Relaxed structures: AlGaTeSSe

Shear strain was applied to AlGaTeSSe between [100] and [010]. The strain is the decrease of the right angle between them, in hundredths of a radian. Indices refer to the conventional cell of the ordered crystal (Pc). Only the atoms relaxed in the strained cells.

AlGaTeSSe (Pc), relaxed in r2SCAN (VASP):
{"group": "Pc", "cell": {"a": 8.147, "b": 9.779, "c": 7.266, "beta": 94.73}, "sites": [["Al", "2a", 0.1188, 0.4854, 0.6149], ["Al", "2a", 0.8846, 0.2628, 0.3774], ["Ga", "2a", 0.382, 0.2405, 0.3806], ["Ga", "2a", 0.6218, 0.0118, 0.6162], ["S", "2a", 0.4438, 0.0069, 0.3437], ["S", "2a", 0.9467, 0.4923, 0.3438], ["Se", "2a", 0.3479, 0.3705, 0.1052], ["Se", "2a", 0.8501, 0.1358, 0.1031], ["Te", "2a", 0.1486, 0.2149, 0.6107], ["Te", "2a", 0.6512, 0.2826, 0.6088]]}

AlGaTeSSe (Pc), relaxed in PBEsol (GPAW):
{"group": "Pc", "cell": {"a": 8.075, "b": 9.707, "c": 7.191, "beta": 94.57}, "sites": [["Al", "2a", 0.1192, 0.4837, 0.6157], ["Al", "2a", 0.8842, 0.2613, 0.3773], ["Ga", "2a", 0.3815, 0.2424, 0.3819], ["Ga", "2a", 0.6233, 0.0128, 0.6153], ["S", "2a", 0.4391, 0.0051, 0.3434], ["S", "2a", 0.9418, 0.4942, 0.3447], ["Se", "2a", 0.3527, 0.3732, 0.1007], ["Se", "2a", 0.8557, 0.1349, 0.0969], ["Te", "2a", 0.1474, 0.2116, 0.6151], ["Te", "2a", 0.6507, 0.2849, 0.6133]]}

AlGaTeSSe (Pc), +1.12% shear strain between [100] and [010], relaxed in r2SCAN (VASP):
20
Lattice="0.59 0.0032 -7.2435 8.1479 0.0456 -0.013 -0.0549 -9.7826 0.0001" pbc="T T T"
Te 5.786 -8.846 -6.467
Se 7.417 -4.746 -6.506
Se 3.36 -2.473 -6.486
Te 1.686 -8.209 -6.44
Ga 5.553 -6.197 -6.411
Al 1.485 -1.072 -6.412
S 3.97 -6.022 -4.761
S 8.093 -1.253 -4.767
Ga 3.458 -3.739 -4.49
Al 7.553 -3.498 -4.522
Se 3.002 -9.724 -2.861
Se 7.13 -7.405 -2.887
Ga 5.259 -5.97 -2.789
Te 1.422 -4.004 -2.825
Te 5.515 -3.322 -2.839
Al 1.187 -1.358 -2.79
S 3.672 -6.16 -1.14
S 7.8 -1.104 -1.142
Al 7.234 -8.642 -0.899
Ga 3.133 -8.446 -0.87

AlGaTeSSe (Pc), +1.12% shear strain between [100] and [010], relaxed in PBEsol (GPAW):
20
Lattice="0.5731 0.0032 -7.1686 8.0753 0.0452 0.0003 -0.0544 -9.7074 0" pbc="T T T"
Se 7.388 -4.718 -6.472
Te 5.718 -8.802 -6.36
Se 3.362 -2.428 -6.448
Te 1.648 -8.113 -6.34
Ga 5.505 -6.161 -6.342
Al 1.464 -1.048 -6.339
S 3.89 -5.994 -4.706
S 7.974 -1.225 -4.699
Al 7.474 -3.485 -4.464
Ga 3.415 -3.692 -4.431
Se 3.01 -9.675 -2.86
Se 7.113 -7.338 -2.89
Ga 5.221 -5.913 -2.757
Te 1.391 -4.007 -2.763
Te 5.452 -3.272 -2.769
Al 1.175 -1.365 -2.754
S 3.601 -6.095 -1.123
S 7.689 -1.114 -1.112
Al 7.166 -8.561 -0.879
Ga 3.1 -8.399 -0.847

AlGaTeSSe (Pc), +2.25% shear strain between [100] and [010], relaxed in r2SCAN (VASP):
20
Lattice="0.59 0.0065 -7.2435 8.1479 0.0915 -0.013 -0.1102 -9.7826 0.0002" pbc="T T T"
Te 5.74 -8.814 -6.47
Se 7.379 -4.707 -6.504
Se 3.358 -2.457 -6.487
Te 1.637 -8.2 -6.437
Ga 5.518 -6.166 -6.411
Al 1.479 -1.064 -6.412
S 3.938 -5.999 -4.76
S 8.085 -1.207 -4.768
Ga 3.437 -3.717 -4.49
Al 7.529 -3.453 -4.523
Se 2.935 -9.71 -2.86
Se 7.1 -7.367 -2.887
Ga 5.225 -5.939 -2.789
Te 1.402 -3.998 -2.828
Te 5.49 -3.291 -2.836
Al 1.179 -1.351 -2.791
S 3.637 -6.137 -1.141
S 7.795 -1.059 -1.141
Al 7.187 -8.598 -0.898
Ga 3.084 -8.425 -0.871

AlGaTeSSe (Pc), +2.25% shear strain between [100] and [010], relaxed in PBEsol (GPAW):
20
Lattice="0.5731 0.0064 -7.1686 8.0753 0.0908 0.0003 -0.1092 -9.7074 0" pbc="T T T"
Se 7.348 -4.678 -6.471
Se 3.361 -2.412 -6.45
Te 5.672 -8.771 -6.363
Te 1.599 -8.105 -6.336
Ga 5.47 -6.129 -6.342
Al 1.459 -1.04 -6.339
S 3.857 -5.971 -4.705
S 7.967 -1.179 -4.7
Al 7.45 -3.44 -4.465
Ga 3.395 -3.67 -4.43
Se 2.943 -9.66 -2.859
Se 7.085 -7.3 -2.891
Ga 5.188 -5.883 -2.757
Te 1.371 -4 -2.767
Te 5.428 -3.242 -2.766
Al 1.166 -1.358 -2.754
S 3.565 -6.073 -1.124
S 7.683 -1.07 -1.11
Al 7.12 -8.517 -0.878
Ga 3.051 -8.378 -0.847

AlGaTeSSe (Pc), +3.38% shear strain between [100] and [010], relaxed in r2SCAN (VASP):
20
Lattice="0.59 0.0098 -7.2435 8.1479 0.1375 -0.013 -0.1656 -9.7826 0.0003" pbc="T T T"
Te 5.695 -8.783 -6.474
Se 7.341 -4.666 -6.503
Se 3.354 -2.444 -6.489
Te 1.587 -8.192 -6.434
Ga 5.484 -6.134 -6.41
Al 1.474 -1.056 -6.413
S 3.906 -5.978 -4.757
S 8.078 -1.161 -4.77
Ga 3.414 -3.699 -4.49
Al 7.505 -3.406 -4.524
Se 2.869 -9.694 -2.859
Se 7.071 -7.326 -2.887
Ga 5.192 -5.907 -2.785
Te 1.38 -3.991 -2.831
Te 5.464 -3.259 -2.835
Al 1.171 -1.344 -2.792
S 3.601 -6.114 -1.139
S 7.79 -1.014 -1.141
Al 7.142 -8.554 -0.897
Ga 3.036 -8.405 -0.872

AlGaTeSSe (Pc), +3.38% shear strain between [100] and [010], relaxed in PBEsol (GPAW):
20
Lattice="0.5731 0.0097 -7.1686 8.0753 0.1364 0.0003 -0.1641 -9.7074 0" pbc="T T T"
Se 7.309 -4.638 -6.47
Se 3.361 -2.394 -6.451
Te 5.626 -8.74 -6.367
Te 1.548 -8.096 -6.333
Ga 5.436 -6.098 -6.343
Al 1.454 -1.031 -6.339
S 3.825 -5.948 -4.705
S 7.96 -1.133 -4.701
Al 7.427 -3.394 -4.466
Ga 3.375 -3.647 -4.43
Se 2.876 -9.644 -2.856
Se 7.055 -7.263 -2.893
Ga 5.155 -5.855 -2.757
Te 1.351 -3.994 -2.772
Te 5.405 -3.213 -2.762
Al 1.158 -1.352 -2.753
S 3.531 -6.051 -1.124
S 7.677 -1.028 -1.108
Al 7.074 -8.474 -0.878
Ga 3.001 -8.357 -0.846
